Relaxed structures from a DFT study of a free-standing (100) film of 3 cation layers cut from antipolar orthorhombic (Pbca) Hf0.5Zr0.5O2; indexed on a 10.0 × 5.2 × 5.1 Å cell, Hf and Zr in alternate planes, bare

They can include metastable forms, forms that only their symmetry keeps from distorting, and reference structures, such as a clean host or a free molecule. Many lattices were held, and may come from another functional. Learned potentials proposed many of the starting structures, and made any amorphous part.

A film (3 Hf, 12 O and 3 Zr atoms), relaxed in r2SCAN+rVV10:
18
Lattice="5.0634 0 0 0 5.2385 0 0 0 21.2" pbc="T T F"
O 2.466 1.483 7.003
O 1.848 4.133 7.337
Zr 3.19 0.084 8.132
Hf 1.29 2.482 8.239
O 4.462 1.996 8.843
O 1.921 0.854 9.404
O 4.584 4.522 9.767
O 2.047 3.424 9.897
Zr 3.862 2.843 10.72
Hf 1.229 5.01 10.994
O 5.017 1.322 11.673
O 2.497 1.326 11.778
O 0.024 3.802 12.268
O 2.568 4.043 12.35
Hf 1.367 2.324 13.115
Zr 3.836 0.391 13.2
O 0.488 0.816 14.082
O 2.98 1.854 14.197

A film (3 Hf, 12 O and 3 Zr atoms), relaxed in r2SCAN+rVV10:
18
Lattice="5.0634 0 0 0 5.2385 0 0 0 21.1" pbc="T T F"
O 2.59 1.706 7.012
O 0.03 4.171 7.434
Zr 3.628 0.292 8.113
Hf 1.152 2.573 8.092
O 4.531 1.853 8.984
O 1.893 0.667 9.159
O 2.004 3.364 9.695
O 4.417 4.557 9.963
Zr 3.788 2.854 10.818
Hf 1.225 5.017 10.814
O 2.462 1.291 11.675
O 5.021 1.317 11.652
O 2.526 3.99 12.202
O 0.014 3.786 12.314
Zr 3.842 0.332 13.112
Hf 1.318 2.269 13.07
O 0.44 0.799 14.072
O 2.971 1.81 14.088

A film (3 Hf, 12 O and 3 Zr atoms), relaxed in r2SCAN+rVV10:
18
Lattice="5.0634 0 0 0 5.2385 0 0 0 21.4" pbc="T T F"
O 2.351 0.902 6.983
O 4.967 3.722 7.28
Hf 1.155 2.172 7.927
Zr 3.623 4.949 8.093
O 2.386 3.47 8.804
O 4.621 1.367 8.873
O 2.074 0.995 9.549
O 4.626 4.123 10.042
Zr 3.411 2.418 10.405
Hf 0.981 5.182 10.993
O 2.29 3.75 11.59
O 4.984 1.649 11.691
O 2.48 1.259 11.966
O 0.253 4.561 12.931
Hf 1.195 2.628 13.087
Zr 3.772 0.769 13.489
O 4.723 2.197 14.244
O 2.224 1.582 14.417

A film (3 Hf, 12 O and 3 Zr atoms), relaxed in r2SCAN+rVV10:
18
Lattice="5.0634 0 0 0 5.2385 0 0 0 20.9" pbc="T T F"
O 2.125 3.275 6.993
O 4.771 0.465 7.212
Hf 0.977 2.004 7.945
Zr 3.429 4.521 8.022
O 4.338 2.679 8.69
O 1.992 0.571 8.877
O 1.878 3.283 9.68
O 4.342 4.758 9.937
Zr 3.767 2.874 10.702
Hf 1.236 4.967 10.681
O 2.48 1.28 11.496
O 5.063 1.39 11.472
O 2.552 4.011 12.113
O 0.052 3.839 12.163
Zr 3.873 0.358 12.926
Hf 1.342 2.29 12.907
O 0.462 0.832 13.905
O 3.003 1.827 13.907

A film (3 Hf, 12 O and 3 Zr atoms), relaxed in r2SCAN+rVV10:
18
Lattice="5.0634 0 0 0 5.2385 0 0 0 21.2" pbc="T T F"
O 2.216 1.98 7.006
O 4.78 4.574 7.007
Zr 3.447 0.685 7.852
Hf 0.922 3.305 7.9
O 4.885 1.817 8.7
O 2.376 4.425 8.733
O 2.579 1.513 9.729
O 0.078 4.126 9.749
Hf 1.541 0.034 10.6
Zr 4.047 2.654 10.6
O 0.082 1.186 11.451
O 2.58 3.796 11.472
O 2.382 0.889 12.465
O 4.892 3.498 12.497
Hf 0.931 2.012 13.297
Zr 3.456 4.632 13.346
O 4.789 0.744 14.192
O 2.225 3.336 14.194
